Relaxed structures from a DFT study of Mo(CH3)Cl adsorbed on Mo(321)

They can include metastable forms and reference structures, such as a clean host or a free molecule. Learned potentials proposed many of the starting structures, and made any amorphous part.

A slab (CClH3Mo67), relaxed in rev-vdW-DF2 with the first 30 atoms held:
72
Lattice="9.9571 0 0 -1.9914 11.1768 0 0 0 25" pbc="T T F"
Mo 0 0 6
Mo 7.966 1.863 6
Mo 5.974 3.726 6
Mo 3.983 5.588 6
Mo 1.991 7.451 6
Mo 0 9.314 6
Mo 2.987 0.532 6.841
Mo 0.996 2.395 6.841
Mo 8.961 4.258 6.841
Mo 6.97 6.121 6.841
Mo 4.978 7.983 6.841
Mo 2.987 9.846 6.841
Mo 5.974 1.065 7.683
Mo 3.983 2.927 7.683
Mo 1.991 4.79 7.683
Mo 0 6.653 7.683
Mo 7.966 8.516 7.683
Mo 5.974 10.379 7.683
Mo 8.961 1.597 8.525
Mo 6.97 3.46 8.525
Mo 4.978 5.322 8.525
Mo 2.987 7.185 8.525
Mo 0.996 9.048 8.525
Mo -0.996 10.911 8.525
Mo 3.983 0.266 9.366
Mo 1.991 2.129 9.366
Mo 0 3.992 9.366
Mo 7.966 5.854 9.366
Mo 5.974 7.717 9.366
Mo 3.983 9.58 9.366
Mo 6.983 0.798 10.228
Mo 5.001 2.661 10.214
Mo 3.008 4.518 10.217
Mo 1.02 6.374 10.215
Mo -0.981 8.244 10.213
Mo 6.975 10.103 10.178
Mo 0.04 1.3 11.064
Mo 8.016 3.175 11.065
Mo 6.016 5.033 11.069
Mo 4.021 6.899 11.074
Mo 2.026 8.759 11.066
Mo 0.035 10.632 11.075
Mo 3.035 1.831 11.917
Mo 1.04 3.687 11.921
Mo -0.955 5.574 11.909
Mo 6.997 7.436 11.914
Mo 4.986 9.312 11.861
Mo 3.033 11.156 11.896
Mo 7.973 0.529 12.736
Mo 7.956 9.848 12.705
Mo 5.986 2.402 12.777
Mo 4.01 4.248 12.764
Mo 2.013 6.106 12.77
Mo 0.045 7.944 12.808
Mo 8.934 2.963 13.47
Mo 6.941 4.808 13.486
Mo 4.965 6.701 13.484
Mo 2.997 8.518 13.488
Mo 0.993 10.378 13.537
Mo 0.964 1.051 13.651
Mo 3.99 1.584 14.231
Mo 1.998 3.446 14.222
Mo -0.029 5.31 14.247
Mo 3.99 10.862 14.221
Mo 8.007 7.126 14.296
Mo 5.951 9.095 14.289
Mo -1.098 9.73 14.933
H 0.416 1.547 15.632
C 0.354 0.445 15.935
H 9.278 0.349 16.303
Cl 7.203 8.285 16.387
H 1.072 0.386 16.777

A slab (CClH3Mo67), relaxed in rev-vdW-DF2 with the first 30 atoms held:
72
Lattice="9.9571 0 0 -1.9914 11.1768 0 0 0 25" pbc="T T F"
Mo 0 0 6
Mo 7.966 1.863 6
Mo 5.974 3.726 6
Mo 3.983 5.588 6
Mo 1.991 7.451 6
Mo 0 9.314 6
Mo 2.987 0.532 6.841
Mo 0.996 2.395 6.841
Mo 8.961 4.258 6.841
Mo 6.97 6.121 6.841
Mo 4.978 7.983 6.841
Mo 2.987 9.846 6.841
Mo 5.974 1.065 7.683
Mo 3.983 2.927 7.683
Mo 1.991 4.79 7.683
Mo 0 6.653 7.683
Mo 7.966 8.516 7.683
Mo 5.974 10.379 7.683
Mo 8.961 1.597 8.525
Mo 6.97 3.46 8.525
Mo 4.978 5.322 8.525
Mo 2.987 7.185 8.525
Mo 0.996 9.048 8.525
Mo -0.996 10.911 8.525
Mo 3.983 0.266 9.366
Mo 1.991 2.129 9.366
Mo 0 3.992 9.366
Mo 7.966 5.854 9.366
Mo 5.974 7.717 9.366
Mo 3.983 9.58 9.366
Mo 6.987 0.792 10.212
Mo 4.983 2.653 10.173
Mo 3 4.525 10.229
Mo 1.017 6.387 10.218
Mo -0.976 8.243 10.219
Mo 6.994 10.101 10.217
Mo 0.034 1.307 11.069
Mo 8.005 3.179 11.07
Mo 6.015 5.031 11.061
Mo 4.033 6.902 11.07
Mo 2.033 8.757 11.069
Mo 0.039 10.623 11.075
Mo 2.997 1.858 11.858
Mo 1.04 3.7 11.899
Mo -0.951 5.556 11.921
Mo 7.012 7.419 11.923
Mo 5.019 9.297 11.915
Mo 3.017 11.163 11.91
Mo 5.965 2.405 12.69
Mo 3.982 4.255 12.731
Mo 8.013 0.499 12.81
Mo 1.994 6.13 12.782
Mo 0.017 7.976 12.773
Mo 7.988 9.831 12.773
Mo 1.019 1.07 13.494
Mo 8.951 2.919 13.534
Mo 4.946 6.685 13.475
Mo 2.948 8.532 13.487
Mo 0.996 10.42 13.491
Mo 6.947 4.796 13.614
Mo 2.007 3.405 14.219
Mo 0.012 5.303 14.234
Mo 7.973 7.169 14.23
Mo 5.938 9.045 14.241
Mo 4.011 1.619 14.294
Mo 4.007 10.915 14.3
Mo 6.808 2.256 14.939
Cl 6.338 4.39 16.06
C 5.229 0.823 16.207
H 4.177 1.127 16.471
H 3.339 10.994 16.666
H 5.875 1.499 16.831

A slab (CClH3Mo67), relaxed in rev-vdW-DF2 with the first 30 atoms held:
72
Lattice="9.9571 0 0 -1.9914 11.1768 0 0 0 25" pbc="T T F"
Mo 0 0 6
Mo 7.966 1.863 6
Mo 5.974 3.726 6
Mo 3.983 5.588 6
Mo 1.991 7.451 6
Mo 0 9.314 6
Mo 2.987 0.532 6.841
Mo 0.996 2.395 6.841
Mo 8.961 4.258 6.841
Mo 6.97 6.121 6.841
Mo 4.978 7.983 6.841
Mo 2.987 9.846 6.841
Mo 5.974 1.065 7.683
Mo 3.983 2.927 7.683
Mo 1.991 4.79 7.683
Mo 0 6.653 7.683
Mo 7.966 8.516 7.683
Mo 5.974 10.379 7.683
Mo 8.961 1.597 8.525
Mo 6.97 3.46 8.525
Mo 4.978 5.322 8.525
Mo 2.987 7.185 8.525
Mo 0.996 9.048 8.525
Mo -0.996 10.911 8.525
Mo 3.983 0.266 9.366
Mo 1.991 2.129 9.366
Mo 0 3.992 9.366
Mo 7.966 5.854 9.366
Mo 5.974 7.717 9.366
Mo 3.983 9.58 9.366
Mo 6.979 0.799 10.223
Mo 4.999 2.66 10.227
Mo 3.01 4.52 10.221
Mo 1.018 6.383 10.219
Mo -0.973 8.237 10.21
Mo 6.978 10.108 10.181
Mo 0.054 10.609 11.05
Mo 0.036 1.315 11.057
Mo 8.009 3.168 11.066
Mo 6.011 5.035 11.069
Mo 4.026 6.891 11.074
Mo 2.025 8.768 11.078
Mo 3.027 1.829 11.915
Mo 1.033 3.71 11.902
Mo -0.96 5.569 11.92
Mo 7.002 7.438 11.911
Mo 4.989 9.308 11.852
Mo 3.037 11.168 11.919
Mo 7.969 9.847 12.685
Mo 7.959 0.51 12.759
Mo 5.978 2.418 12.794
Mo 4 4.23 12.782
Mo 2.014 6.106 12.774
Mo 0.051 7.957 12.821
Mo 0.95 1.073 13.473
Mo 8.925 2.952 13.49
Mo 6.929 4.807 13.494
Mo 4.983 6.666 13.494
Mo 3.048 8.518 13.473
Mo 1.009 10.356 13.561
Mo 1.941 3.431 14.217
Mo -0.03 5.283 14.245
Mo 4.043 10.876 14.219
Mo 3.905 1.573 14.258
Mo 7.981 7.191 14.317
Mo 6.056 9.051 14.304
Mo -1.14 9.614 14.955
Cl 0.764 10.923 16.066
C 7.228 8.288 16.238
H 6.178 8.625 16.473
H 7.297 7.297 16.732
H 7.894 8.954 16.859

A slab (CClH3Mo67), relaxed in rev-vdW-DF2 with the first 30 atoms held:
72
Lattice="9.9571 0 0 -1.9914 11.1768 0 0 0 25" pbc="T T F"
Mo 0 0 6
Mo 7.966 1.863 6
Mo 5.974 3.726 6
Mo 3.983 5.588 6
Mo 1.991 7.451 6
Mo 0 9.314 6
Mo 2.987 0.532 6.841
Mo 0.996 2.395 6.841
Mo 8.961 4.258 6.841
Mo 6.97 6.121 6.841
Mo 4.978 7.983 6.841
Mo 2.987 9.846 6.841
Mo 5.974 1.065 7.683
Mo 3.983 2.927 7.683
Mo 1.991 4.79 7.683
Mo 0 6.653 7.683
Mo 7.966 8.516 7.683
Mo 5.974 10.379 7.683
Mo 8.961 1.597 8.525
Mo 6.97 3.46 8.525
Mo 4.978 5.322 8.525
Mo 2.987 7.185 8.525
Mo 0.996 9.048 8.525
Mo -0.996 10.911 8.525
Mo 3.983 0.266 9.366
Mo 1.991 2.129 9.366
Mo 0 3.992 9.366
Mo 7.966 5.854 9.366
Mo 5.974 7.717 9.366
Mo 3.983 9.58 9.366
Mo 6.992 0.796 10.213
Mo 4.998 2.651 10.221
Mo 3.007 4.503 10.204
Mo 1.01 6.383 10.207
Mo -0.987 8.249 10.185
Mo 6.987 10.11 10.228
Mo 0.05 1.31 11.074
Mo 8.005 3.168 11.07
Mo 6.006 5.031 11.066
Mo 4.026 6.901 11.071
Mo 2.015 8.775 11.067
Mo 0.042 10.611 11.076
Mo -0.987 5.573 11.849
Mo 3.02 1.827 11.931
Mo 1.029 3.71 11.924
Mo 7.003 7.436 11.897
Mo 5.024 9.298 11.893
Mo 3.032 11.14 11.926
Mo 2.016 6.091 12.701
Mo -0.001 7.979 12.748
Mo 7.987 9.845 12.747
Mo 7.984 0.541 12.778
Mo 5.993 2.381 12.771
Mo 3.991 4.248 12.777
Mo 0.978 1.105 13.48
Mo 8.938 2.942 13.487
Mo 6.976 4.819 13.484
Mo 4.975 6.648 13.493
Mo 2.962 8.476 13.554
Mo 0.96 10.361 13.643
Mo 3.981 1.58 14.23
Mo 7.974 7.168 14.245
Mo 5.943 9.028 14.197
Mo 3.984 10.887 14.236
Mo 2.005 3.492 14.283
Mo -0.014 5.349 14.265
Mo 1.112 7.689 15.057
H 0.385 10.654 15.656
C 0.36 9.533 15.874
Cl 1.592 5.369 16.171
H -0.672 9.364 16.222
H 1.075 9.433 16.729

A slab (CClH3Mo67), relaxed in rev-vdW-DF2 with the first 30 atoms held:
72
Lattice="9.9571 0 0 -1.9914 11.1768 0 0 0 25" pbc="T T F"
Mo 0 0 6
Mo 7.966 1.863 6
Mo 5.974 3.726 6
Mo 3.983 5.588 6
Mo 1.991 7.451 6
Mo 0 9.314 6
Mo 2.987 0.532 6.841
Mo 0.996 2.395 6.841
Mo 8.961 4.258 6.841
Mo 6.97 6.121 6.841
Mo 4.978 7.983 6.841
Mo 2.987 9.846 6.841
Mo 5.974 1.065 7.683
Mo 3.983 2.927 7.683
Mo 1.991 4.79 7.683
Mo 0 6.653 7.683
Mo 7.966 8.516 7.683
Mo 5.974 10.379 7.683
Mo 8.961 1.597 8.525
Mo 6.97 3.46 8.525
Mo 4.978 5.322 8.525
Mo 2.987 7.185 8.525
Mo 0.996 9.048 8.525
Mo -0.996 10.911 8.525
Mo 3.983 0.266 9.366
Mo 1.991 2.129 9.366
Mo 0 3.992 9.366
Mo 7.966 5.854 9.366
Mo 5.974 7.717 9.366
Mo 3.983 9.58 9.366
Mo 6.978 0.797 10.185
Mo 4.996 2.658 10.228
Mo 3.009 4.522 10.212
Mo 1.016 6.376 10.221
Mo -0.976 8.228 10.204
Mo 6.985 10.109 10.207
Mo 0.023 1.324 11.067
Mo 8.008 3.16 11.076
Mo 6.025 5.036 11.074
Mo 4.022 6.893 11.07
Mo 2.023 8.756 11.066
Mo 0.043 10.627 11.072
Mo 4.987 9.299 11.849
Mo 3.033 1.847 11.893
Mo 1.041 3.689 11.926
Mo -0.963 5.552 11.931
Mo 7.003 7.435 11.924
Mo 3.021 11.161 11.897
Mo 7.965 0.527 12.748
Mo 5.995 2.393 12.747
Mo 7.99 9.816 12.701
Mo 4.002 4.267 12.778
Mo 2.011 6.106 12.771
Mo 0.009 7.973 12.777
Mo 6.952 4.83 13.479
Mo 4.956 6.667 13.487
Mo 2.993 8.545 13.484
Mo 0.992 10.374 13.494
Mo 0.971 1.024 13.553
Mo 8.925 2.908 13.643
Mo 3.951 1.577 14.198
Mo 1.992 3.436 14.237
Mo -0.003 5.306 14.23
Mo 3.991 10.893 14.245
Mo 7.98 7.217 14.283
Mo 5.96 9.074 14.264
Mo 9.079 0.235 15.058
H 8.362 3.198 15.662
C 8.324 2.077 15.876
H 7.288 1.914 16.217
Cl 7.566 9.088 16.171
H 9.036 1.963 16.732
